Relaxed crystal structures

Y3ZrO6 (R-3), relaxed in r2SCAN+rVV10:
{"group": "R-3", "cell": {"a": 9.449, "c": 11.166}, "sites": [["Y", "18f", 0.0368, 0.2557, 0.2168], ["Zr", "3a", 0, 0, 0], ["Zr", "3b", 0, 0, 0.5], ["O", "18f", 0.0282, 0.2274, 0.415], ["O", "18f", 0.0319, 0.1873, 0.885]]}

ZrOTe (P4/nmm), relaxed in r2SCAN+rVV10:
{"group": "P4/nmm", "origin": 2, "cell": {"a": 3.648, "c": 9.009}, "sites": [["Zr", "2c", 0.25, 0.25, 0.133], ["O", "2a", 0.75, 0.25, 0], ["Te", "2c", 0.25, 0.25, 0.6822]]}

Zr3SiO8 (I-42m), relaxed in r2SCAN+rVV10:
{"group": "I-42m", "cell": {"a": 4.958, "c": 10.425}, "sites": [["Zr", "2a", 0, 0, 0], ["Zr", "4d", 0, 0.5, 0.25], ["Si", "2b", 0, 0, 0.5], ["O", "8i", 0.1896, 0.1896, 0.1609], ["O", "8i", 0.201, 0.201, 0.4157]]}
